Relaxed structures from a DFT study of CH3CH adsorbed on Si-terminated Mo3Si(110)

They can include metastable forms and reference structures, such as a clean host or a free molecule. Learned potentials proposed many of the starting structures, and made any amorphous part.

A slab (C2H4Mo48Si24), relaxed in rev-vdW-DF2 with the first 32 atoms held:
78
Lattice="11.9807 0 0 -3.9936 11.2955 0 0 0 22.5" pbc="T T F"
Si 5.99 0 6
Si 9.984 1.412 6
Si 1.997 2.824 6
Si 5.99 4.236 6
Si -1.997 5.648 6
Si 1.997 7.06 6
Si 5.99 8.472 6
Si -1.997 9.884 6
Mo 0.499 0.706 6.865
Mo 3.494 0.706 6.865
Mo -0.499 3.53 6.865
Mo 8.486 3.53 6.865
Mo 4.493 6.354 6.865
Mo 7.488 6.354 6.865
Mo 0.499 9.178 6.865
Mo 3.494 9.178 6.865
Mo 7.987 0.706 7.729
Mo 5.99 2.118 7.729
Mo 3.994 3.53 7.729
Mo 1.997 4.942 7.729
Mo 0 6.354 7.729
Mo -1.997 7.766 7.729
Mo 7.987 9.178 7.729
Mo 5.99 10.589 7.729
Mo 1.498 2.118 8.594
Mo 10.483 2.118 8.594
Mo 6.489 4.942 8.594
Mo 9.485 4.942 8.594
Mo 2.496 7.766 8.594
Mo 5.491 7.766 8.594
Mo -1.498 10.589 8.594
Mo 1.498 10.589 8.594
Si 0.01 0.021 9.446
Si 3.995 1.405 9.443
Si 7.992 2.832 9.442
Si -0.007 4.218 9.442
Si 4.006 5.661 9.436
Si 7.983 7.053 9.433
Si 0.002 8.483 9.425
Si 3.99 9.874 9.435
Mo 9.413 0.639 10.326
Mo 6.547 0.781 10.311
Mo 2.569 3.595 10.313
Mo 1.433 6.263 10.315
Mo -1.439 6.439 10.316
Mo -2.557 9.099 10.322
Mo 6.551 9.267 10.318
Mo 5.45 3.45 10.353
Mo 7.989 4.955 11.147
Mo 1.984 9.158 11.132
Mo 2.002 0.72 11.178
Mo 0.002 2.128 11.174
Mo 9.978 3.534 11.169
Mo 6 6.392 11.154
Mo 3.991 7.774 11.155
Mo -0.007 10.595 11.151
Mo 7.514 2.198 12.131
Mo 0.455 4.878 12.107
Mo 3.52 5.038 12.068
Mo 8.439 7.711 12.107
Mo -0.459 7.835 12.101
Mo 4.431 10.519 12.104
Mo 7.527 10.666 12.112
Mo 4.549 2.047 12.187
Si 9.92 1.357 12.702
Si 2.079 2.897 12.696
Si 5.941 4.339 12.733
Si -1.956 5.716 12.686
Si 1.939 7.009 12.687
Si 6.034 8.562 12.692
Si -2.045 9.829 12.69
Si 2.042 11.262 12.667
C 5.92 2.846 13.849
H 6.985 2.388 14.023
C 5.336 2.776 15.258
H 4.353 3.266 15.29
H 5.203 1.73 15.579
H 5.994 3.271 15.992

A slab (C2H4Mo48Si24), relaxed in rev-vdW-DF2 with the first 32 atoms held:
78
Lattice="11.9807 0 0 -3.9936 11.2955 0 0 0 22.5" pbc="T T F"
Si 5.99 0 6
Si 9.984 1.412 6
Si 1.997 2.824 6
Si 5.99 4.236 6
Si -1.997 5.648 6
Si 1.997 7.06 6
Si 5.99 8.472 6
Si -1.997 9.884 6
Mo 0.499 0.706 6.865
Mo 3.494 0.706 6.865
Mo -0.499 3.53 6.865
Mo 8.486 3.53 6.865
Mo 4.493 6.354 6.865
Mo 7.488 6.354 6.865
Mo 0.499 9.178 6.865
Mo 3.494 9.178 6.865
Mo 7.987 0.706 7.729
Mo 5.99 2.118 7.729
Mo 3.994 3.53 7.729
Mo 1.997 4.942 7.729
Mo 0 6.354 7.729
Mo -1.997 7.766 7.729
Mo 7.987 9.178 7.729
Mo 5.99 10.589 7.729
Mo 1.498 2.118 8.594
Mo 10.483 2.118 8.594
Mo 6.489 4.942 8.594
Mo 9.485 4.942 8.594
Mo 2.496 7.766 8.594
Mo 5.491 7.766 8.594
Mo -1.498 10.589 8.594
Mo 1.498 10.589 8.594
Si 0.017 0.011 9.447
Si 3.983 1.41 9.427
Si 7.996 2.837 9.43
Si -0.009 4.22 9.441
Si 3.998 5.659 9.438
Si 7.989 7.063 9.438
Si 0.006 8.473 9.438
Si 3.98 9.872 9.438
Mo 9.426 0.622 10.314
Mo 6.556 0.796 10.316
Mo 5.428 3.445 10.319
Mo 2.553 3.614 10.32
Mo 1.427 6.279 10.314
Mo -1.436 6.423 10.312
Mo 6.543 9.267 10.306
Mo -2.52 9.103 10.38
Mo 0.014 10.622 11.11
Mo 2.011 0.724 11.164
Mo -0.001 2.117 11.167
Mo 9.976 3.524 11.158
Mo 7.98 4.925 11.15
Mo 5.981 6.347 11.152
Mo 3.986 7.762 11.159
Mo 1.987 9.181 11.16
Mo 8.386 7.62 12.032
Mo 4.444 2.056 12.111
Mo 7.533 2.181 12.104
Mo 0.439 4.895 12.104
Mo 3.537 5.016 12.105
Mo 4.447 10.53 12.103
Mo 7.526 10.633 12.106
Mo -0.431 7.926 12.165
Si 6.026 0.062 12.681
Si 9.944 1.341 12.686
Si 2.034 2.904 12.691
Si 5.939 4.168 12.686
Si -1.952 5.722 12.684
Si 1.937 7.002 12.701
Si 6.028 8.534 12.682
Si -2.037 9.91 12.789
C -1.025 8.911 14.051
H -0.144 9.488 14.381
H -2.695 7.795 14.915
C -1.737 8.251 15.218
H -1.118 7.443 15.644
H -1.95 8.971 16.026

A slab (C2H4Mo48Si24), relaxed in rev-vdW-DF2 with the first 32 atoms held:
78
Lattice="11.9807 0 0 -3.9936 11.2955 0 0 0 22.5" pbc="T T F"
Si 5.99 0 6
Si 9.984 1.412 6
Si 1.997 2.824 6
Si 5.99 4.236 6
Si -1.997 5.648 6
Si 1.997 7.06 6
Si 5.99 8.472 6
Si -1.997 9.884 6
Mo 0.499 0.706 6.865
Mo 3.494 0.706 6.865
Mo -0.499 3.53 6.865
Mo 8.486 3.53 6.865
Mo 4.493 6.354 6.865
Mo 7.488 6.354 6.865
Mo 0.499 9.178 6.865
Mo 3.494 9.178 6.865
Mo 7.987 0.706 7.729
Mo 5.99 2.118 7.729
Mo 3.994 3.53 7.729
Mo 1.997 4.942 7.729
Mo 0 6.354 7.729
Mo -1.997 7.766 7.729
Mo 7.987 9.178 7.729
Mo 5.99 10.589 7.729
Mo 1.498 2.118 8.594
Mo 10.483 2.118 8.594
Mo 6.489 4.942 8.594
Mo 9.485 4.942 8.594
Mo 2.496 7.766 8.594
Mo 5.491 7.766 8.594
Mo -1.498 10.589 8.594
Mo 1.498 10.589 8.594
Si 0.009 0.009 9.435
Si 3.987 1.396 9.436
Si 7.988 2.821 9.438
Si -0.011 4.23 9.427
Si 4.006 5.664 9.446
Si 7.972 7.044 9.446
Si 0.003 8.476 9.431
Si 3.984 9.875 9.443
Mo 9.427 0.632 10.316
Mo 5.45 3.448 10.313
Mo 2.56 3.619 10.312
Mo 1.437 6.27 10.317
Mo -1.444 6.437 10.323
Mo -2.56 9.089 10.317
Mo 6.537 9.267 10.313
Mo 6.547 0.778 10.365
Mo 0.011 2.136 11.135
Mo 1.98 9.168 11.149
Mo -0.042 10.561 11.148
Mo 1.985 0.703 11.155
Mo 9.976 3.533 11.151
Mo 7.974 4.931 11.175
Mo 5.989 6.356 11.17
Mo 3.992 7.778 11.175
Mo 4.415 2.051 12.058
Mo 0.448 4.879 12.1
Mo 3.539 4.998 12.114
Mo 8.42 7.694 12.106
Mo -0.462 7.83 12.108
Mo 7.521 10.659 12.104
Mo 7.6 2.182 12.175
Mo 4.391 10.596 12.15
Si 10.029 1.375 12.676
Si 2.03 2.891 12.683
Si 5.939 4.146 12.707
Si -1.961 5.711 12.689
Si 1.948 6.995 12.688
Si 6.01 8.565 12.697
Si -2.073 9.809 12.693
Si 1.867 11.283 12.727
C 7.334 0.309 13.841
H 7.341 1.448 14.067
H 3.523 9.864 15.121
C 3.651 10.955 15.187
H 4.69 11.157 15.493
H 6.976 0.032 15.981

A slab (C2H4Mo48Si24), relaxed in rev-vdW-DF2 with the first 32 atoms held:
78
Lattice="11.9807 0 0 -3.9936 11.2955 0 0 0 22.5" pbc="T T F"
Si 5.99 0 6
Si 9.984 1.412 6
Si 1.997 2.824 6
Si 5.99 4.236 6
Si -1.997 5.648 6
Si 1.997 7.06 6
Si 5.99 8.472 6
Si -1.997 9.884 6
Mo 0.499 0.706 6.865
Mo 3.494 0.706 6.865
Mo -0.499 3.53 6.865
Mo 8.486 3.53 6.865
Mo 4.493 6.354 6.865
Mo 7.488 6.354 6.865
Mo 0.499 9.178 6.865
Mo 3.494 9.178 6.865
Mo 7.987 0.706 7.729
Mo 5.99 2.118 7.729
Mo 3.994 3.53 7.729
Mo 1.997 4.942 7.729
Mo 0 6.354 7.729
Mo -1.997 7.766 7.729
Mo 7.987 9.178 7.729
Mo 5.99 10.589 7.729
Mo 1.498 2.118 8.594
Mo 10.483 2.118 8.594
Mo 6.489 4.942 8.594
Mo 9.485 4.942 8.594
Mo 2.496 7.766 8.594
Mo 5.491 7.766 8.594
Mo -1.498 10.589 8.594
Mo 1.498 10.589 8.594
Si 0.013 0.004 9.432
Si 3.975 1.401 9.448
Si 8 2.835 9.438
Si -0.004 4.235 9.436
Si 3.99 5.645 9.436
Si 7.984 7.049 9.437
Si 0.008 8.486 9.441
Si 3.984 9.869 9.429
Mo 9.418 0.615 10.311
Mo 6.547 0.789 10.314
Mo 5.44 3.439 10.307
Mo 1.434 6.282 10.317
Mo -1.426 6.427 10.317
Mo -2.551 9.093 10.321
Mo 6.555 9.263 10.318
Mo 2.521 3.603 10.381
Mo -0.013 2.092 11.116
Mo 6.002 6.362 11.149
Mo 4 7.783 11.147
Mo 1.983 0.69 11.173
Mo 9.992 3.528 11.157
Mo 7.995 4.946 11.158
Mo 2.003 9.182 11.157
Mo 0.001 10.59 11.168
Mo 3.604 5.101 12.022
Mo 4.456 2.074 12.105
Mo 7.534 2.18 12.104
Mo 8.445 7.69 12.105
Mo -0.434 7.813 12.107
Mo 4.446 10.525 12.103
Mo 7.535 10.651 12.113
Mo 0.423 4.774 12.173
Si 6.032 0.07 12.685
Si 9.942 1.345 12.67
Si 5.951 4.175 12.684
Si -1.937 5.703 12.705
Si 1.955 6.984 12.693
Si 6.042 8.539 12.684
Si -2.034 9.801 12.693
Si 2.035 2.807 12.787
C 1.108 3.871 14.078
H -0.582 2.563 14.548
H 1.861 4.468 14.615
C 0.109 3.261 15.046
H -0.504 4.053 15.508
H 0.612 2.712 15.86

A slab (C2H4Mo48Si24), relaxed in rev-vdW-DF2 with the first 32 atoms held:
78
Lattice="11.9807 0 0 -3.9936 11.2955 0 0 0 22.5" pbc="T T F"
Si 5.99 0 6
Si 9.984 1.412 6
Si 1.997 2.824 6
Si 5.99 4.236 6
Si -1.997 5.648 6
Si 1.997 7.06 6
Si 5.99 8.472 6
Si -1.997 9.884 6
Mo 0.499 0.706 6.865
Mo 3.494 0.706 6.865
Mo -0.499 3.53 6.865
Mo 8.486 3.53 6.865
Mo 4.493 6.354 6.865
Mo 7.488 6.354 6.865
Mo 0.499 9.178 6.865
Mo 3.494 9.178 6.865
Mo 7.987 0.706 7.729
Mo 5.99 2.118 7.729
Mo 3.994 3.53 7.729
Mo 1.997 4.942 7.729
Mo 0 6.354 7.729
Mo -1.997 7.766 7.729
Mo 7.987 9.178 7.729
Mo 5.99 10.589 7.729
Mo 1.498 2.118 8.594
Mo 10.483 2.118 8.594
Mo 6.489 4.942 8.594
Mo 9.485 4.942 8.594
Mo 2.496 7.766 8.594
Mo 5.491 7.766 8.594
Mo -1.498 10.589 8.594
Mo 1.498 10.589 8.594
Si 0.007 0.01 9.424
Si 3.991 1.411 9.437
Si 7.983 2.839 9.444
Si -0.007 4.22 9.435
Si 7.981 7.044 9.428
Si 0.01 8.476 9.437
Si 3.984 9.867 9.432
Si 3.99 5.653 9.453
Mo 9.42 0.62 10.31
Mo 6.546 0.789 10.306
Mo 2.561 3.623 10.32
Mo 1.461 6.258 10.325
Mo -1.443 6.436 10.316
Mo -2.557 9.087 10.314
Mo 6.549 9.268 10.315
Mo 5.413 3.488 10.361
Mo 1.986 0.692 11.145
Mo -0.006 2.111 11.149
Mo 5.995 6.378 11.114
Mo 9.969 3.522 11.16
Mo 7.981 4.946 11.16
Mo 3.997 7.768 11.16
Mo 1.991 9.182 11.157
Mo -0.007 10.577 11.153
Mo 4.412 2.018 12.052
Mo 7.533 2.151 12.111
Mo 0.445 4.853 12.073
Mo 8.435 7.699 12.106
Mo -0.464 7.821 12.111
Mo 4.447 10.525 12.099
Mo 7.539 10.663 12.089
Mo 3.526 5.072 12.323
Si 6.03 0.057 12.679
Si 9.939 1.343 12.685
Si 2.035 2.869 12.672
Si -1.961 5.705 12.686
Si 1.927 7.028 12.694
Si 6.038 8.543 12.679
Si -2.048 9.81 12.685
Si 6.048 4.108 12.787
C 5.14 5.231 13.92
H 5.574 6.214 14.12
H 2.948 4.888 14.191
C 3.986 4.859 14.764
H 3.99 3.829 15.149
H 3.786 5.594 15.558
